Relaxed structures: Fe(110) on Y2O3(110) (bixbyite structure)

The metal film is strained to fit the substrate, and the learned potential PET-MAD placed it. DFT then relaxed the substrate's upper half and the film's two nearest planes, with the rest of the film rigid.

The substrate's slab alone (48 O and 32 Y atoms), relaxed in r2SCAN+rVV10:
80
Lattice="-3.0551 8.641 0 -9.1652 0 0 0 0 32.2453" pbc="T T F"
O -3.92 4.39 5.5
O -6.877 6.312 5.565
O -9.703 2.735 5.732
Y -7.374 8.434 5.7
O -5.504 1.663 5.784
Y -7.662 2.129 5.909
Y -4.6 6.423 5.876
Y -1.822 4.477 6.059
O -2.401 6.682 6.081
O -5.33 8.623 6.123
Y -4.784 3.307 7.224
O -8.303 0.817 7.447
Y -1.335 1.385 7.526
O -7.094 3.423 7.501
O -8.297 7.821 7.514
Y -7.466 5.655 7.609
O -2.595 3.245 7.749
O -9.658 5.267 7.75
O -5.146 5.54 7.792
Y -10.524 7.386 7.859
O -2.322 0.101 9.156
O -5.114 2.201 9.238
Y -7.428 2.013 9.287
O -2.597 6.333 9.424
Y -4.58 0.002 9.524
O -9.64 2.306 9.548
Y -1.542 4.313 9.504
O -7.107 6.431 9.734
Y -4.792 6.62 9.735
O -9.907 8.563 9.817
Y -1.72 1.218 11.097
O -7.105 3.055 11.22
O -9.642 5.394 11.198
O -2.582 3.374 11.29
Y -4.781 2.96 11.364
O -5.115 5.175 11.445
Y -10.891 7.281 11.364
O -3.914 0.801 11.519
O -3.914 7.835 11.528
Y -7.44 5.261 11.607
O -6.969 0.005 12.915
O -0.727 1.928 12.999
Y -10.495 4.181 12.992
Y -4.579 6.478 13.232
O -6.837 6.801 13.151
Y -7.639 2.16 13.259
O -2.325 6.163 13.315
Y -4.775 0.134 13.5
O -5.383 2.386 13.469
O -8.311 4.314 13.556
O -2.221 3.514 14.943
O -5.26 5.106 14.928
Y -10.882 7.713 14.859
O -4.059 7.788 15.019
Y -1.328 1.354 15.082
Y -7.455 5.687 15.098
O -3.526 0.939 15.195
O -8.153 1.282 15.294
Y -4.383 3.077 15.313
O -8.685 7.569 15.273
O -8.488 4.413 16.672
Y -4.425 6.326 16.72
O -11.26 6.484 16.679
O -5.619 2.007 16.926
Y -1.558 4.298 17.004
O -6.601 6.588 17.041
Y -7.604 8.6 17.081
O -1.011 2.081 17.196
Y -7.832 2.284 17.328
O -3.815 4.218 17.33
Y -7.971 5.505 18.52
O -4.061 7.398 18.615
O -8.79 7.585 18.555
O -3.488 1.202 18.741
Y -4.816 2.936 18.69
Y -10.899 7.243 18.701
O -8.295 0.809 18.864
Y -1.322 0.805 18.897
O -6.807 3.684 18.932
O -10.125 5.14 18.953

The strained film alone (56 Fe atoms), relaxed in r2SCAN+rVV10:
56
Lattice="-3.0551 8.641 0 -9.1652 0 0 0 0 32.2453" pbc="T T F"
Fe -3.965 0.556 21.085
Fe -1.565 1.174 21.084
Fe -8.33 1.791 21.084
Fe -5.929 2.408 21.085
Fe -3.529 3.025 21.085
Fe -10.294 3.642 21.085
Fe -7.893 4.26 21.085
Fe -5.493 4.877 21.084
Fe -3.092 5.494 21.085
Fe -9.857 6.111 21.084
Fe -7.457 6.729 21.084
Fe -5.056 7.346 21.085
Fe -11.821 7.963 21.085
Fe -9.421 8.58 21.085
Fe -0.576 0.255 23.127
Fe -7.341 0.872 23.127
Fe -4.94 1.49 23.127
Fe -2.54 2.107 23.127
Fe -9.305 2.724 23.127
Fe -6.904 3.341 23.127
Fe -4.504 3.959 23.127
Fe -2.103 4.576 23.127
Fe -8.868 5.193 23.127
Fe -6.468 5.81 23.127
Fe -4.067 6.427 23.127
Fe -10.832 7.045 23.127
Fe -8.432 7.662 23.127
Fe -6.031 8.279 23.128
Fe -3.976 0.547 25.191
Fe -1.576 1.164 25.191
Fe -8.341 1.781 25.191
Fe -5.94 2.398 25.191
Fe -3.54 3.016 25.191
Fe -10.305 3.633 25.191
Fe -7.904 4.25 25.191
Fe -5.504 4.867 25.191
Fe -3.103 5.484 25.191
Fe -9.868 6.102 25.191
Fe -7.468 6.719 25.191
Fe -5.067 7.336 25.191
Fe -11.832 7.953 25.191
Fe -9.432 8.571 25.191
Fe -0.594 0.238 27.21
Fe -7.359 0.855 27.21
Fe -4.958 1.473 27.21
Fe -2.558 2.09 27.21
Fe -9.323 2.707 27.21
Fe -6.922 3.324 27.21
Fe -4.522 3.941 27.21
Fe -2.121 4.559 27.21
Fe -8.886 5.176 27.21
Fe -6.486 5.793 27.21
Fe -4.085 6.41 27.21
Fe -10.85 7.027 27.21
Fe -8.45 7.645 27.21
Fe -6.049 8.262 27.21
